Relaxed point defects in TaMoW2 (Pmma)

Each is one defect in a periodic cell, named by the atoms that it adds and removes. Nearby atoms may have rearranged, and its site needn't be the most stable one. Unless it was free, the lattice is the bulk crystal's, which may come from another functional.

Cu in place of one Ta atom (CuMo12Ta11W24), relaxed in r2SCAN:
48
Lattice="0 9.5616 0 9.0207 -3.1872 0 0 3.1872 -9.0501" pbc="T T T"
Mo 3.368 1.608 -7.865
Mo 7.906 1.581 -7.861
Cu 1.129 3.187 -7.936
Ta 5.619 3.189 -7.918
Mo 3.372 4.769 -7.865
Mo 7.892 4.783 -7.871
Ta 1.127 6.355 -7.921
Ta 5.637 6.375 -7.918
Mo 3.384 7.966 -7.87
Mo 7.906 7.982 -7.868
Ta 1.129 9.581 -7.922
Ta 5.658 9.559 -7.915
W 7.913 0 -5.664
W 3.361 3.188 -5.666
W 7.893 3.181 -5.661
W 3.378 6.367 -5.657
W 7.901 6.38 -5.653
W 3.382 9.565 -5.655
W 1.126 1.611 -5.627
W 5.637 1.593 -5.617
W 1.128 4.76 -5.633
W 5.635 4.783 -5.614
W 1.128 7.966 -5.618
W 5.642 7.968 -5.613
W 5.639 -0.001 -3.4
W 3.376 1.589 -3.436
W 7.896 1.594 -3.442
W 1.126 3.191 -3.413
W 5.631 3.187 -3.407
W 3.379 4.783 -3.441
W 7.895 4.782 -3.436
W 1.126 6.374 -3.4
W 5.643 6.375 -3.394
W 3.381 7.972 -3.434
W 7.898 7.965 -3.435
W 1.13 9.56 -3.388
Mo 1.128 1.586 -1.173
Mo 5.631 1.592 -1.176
Mo 1.127 4.784 -1.178
Mo 5.644 4.782 -1.175
Mo 1.128 7.974 -1.172
Mo 5.638 7.969 -1.169
Ta 3.359 -0.001 -1.111
Ta 7.895 -0.004 -1.128
Ta 3.372 3.18 -1.131
Ta 7.899 3.197 -1.126
Ta 3.384 6.382 -1.121
Ta 7.918 6.372 -1.11

Cu in place of one W atom (CuMo12Ta12W23), relaxed in r2SCAN:
48
Lattice="0 9.5616 0 9.0207 -3.1872 0 0 3.1872 -9.0501" pbc="T T T"
Mo 3.385 1.602 -7.865
Ta 1.129 3.199 -7.902
Ta 5.645 3.191 -7.914
Mo 7.902 4.782 -7.869
Ta 1.137 6.373 -7.907
Ta 5.641 6.376 -7.917
Mo 3.381 7.967 -7.87
Mo 7.903 7.977 -7.867
Ta 1.133 9.567 -7.918
Ta 5.644 9.564 -7.917
Mo 7.911 1.598 -7.843
Mo 3.378 4.783 -7.845
W 7.902 0.005 -5.653
W 3.388 3.186 -5.652
W 3.383 6.375 -5.65
W 7.894 6.378 -5.65
W 1.134 1.609 -5.607
W 5.651 1.594 -5.605
W 7.9 3.192 -5.647
Cu 1.134 4.785 -5.631
W 5.635 4.786 -5.608
W 1.132 7.958 -5.605
W 5.644 7.971 -5.609
W 3.392 9.564 -5.65
W 7.935 1.598 -3.466
W 3.35 4.782 -3.467
W 5.644 0.003 -3.397
W 3.385 1.597 -3.436
W 1.132 3.189 -3.397
W 5.642 3.19 -3.4
W 7.897 4.78 -3.44
W 1.133 6.374 -3.397
W 5.643 6.378 -3.398
W 3.387 7.967 -3.438
W 7.903 7.973 -3.434
W 1.133 9.563 -3.398
Mo 1.135 1.597 -1.16
Mo 5.647 1.596 -1.182
Mo 1.131 4.786 -1.185
Mo 5.635 4.782 -1.186
Mo 1.132 7.969 -1.179
Mo 5.646 7.971 -1.171
Ta 3.384 0.003 -1.127
Ta 7.906 0.005 -1.129
Ta 3.379 3.191 -1.129
Ta 7.902 3.188 -1.135
Ta 3.385 6.375 -1.136
Ta 7.902 6.376 -1.127

Cu in place of one Mo atom (CuMo11Ta12W24), relaxed in r2SCAN:
48
Lattice="0 9.5616 0 9.0207 -3.1872 0 0 3.1872 -9.0501" pbc="T T T"
Mo 3.385 1.59 -7.874
Mo 7.904 1.603 -7.874
Ta 1.133 3.188 -7.911
Ta 5.645 3.191 -7.919
Mo 3.386 4.789 -7.875
Mo 7.899 4.782 -7.876
Ta 1.131 6.384 -7.924
Ta 5.643 6.377 -7.922
Mo 3.385 7.971 -7.877
Mo 7.9 7.966 -7.877
Ta 1.134 9.558 -7.923
Ta 5.641 9.565 -7.917
W 3.388 6.376 -5.651
W 7.896 0.003 -5.648
W 1.133 1.599 -5.607
W 5.649 1.598 -5.605
W 3.389 3.191 -5.648
W 7.9 3.189 -5.65
W 1.135 4.781 -5.608
W 5.639 4.784 -5.606
W 7.899 6.378 -5.648
W 1.131 7.971 -5.62
W 5.641 7.971 -5.612
W 3.387 9.566 -5.647
W 5.642 0.003 -3.395
W 3.389 1.601 -3.43
W 7.926 1.597 -3.421
W 1.133 3.191 -3.406
W 5.644 3.19 -3.394
W 3.361 4.783 -3.422
W 7.898 4.781 -3.433
W 1.132 6.377 -3.405
W 5.643 6.377 -3.395
W 3.384 7.966 -3.436
W 7.899 7.976 -3.433
W 1.133 9.564 -3.399
Mo 1.131 1.613 -1.181
Mo 5.657 1.596 -1.177
Cu 1.132 4.784 -1.159
Mo 5.629 4.784 -1.181
Mo 1.134 7.953 -1.177
Mo 5.643 7.97 -1.175
Ta 3.387 0.001 -1.128
Ta 7.9 0.008 -1.132
Ta 3.383 3.196 -1.133
Ta 7.903 3.185 -1.127
Ta 3.388 6.372 -1.128
Ta 7.899 6.378 -1.128
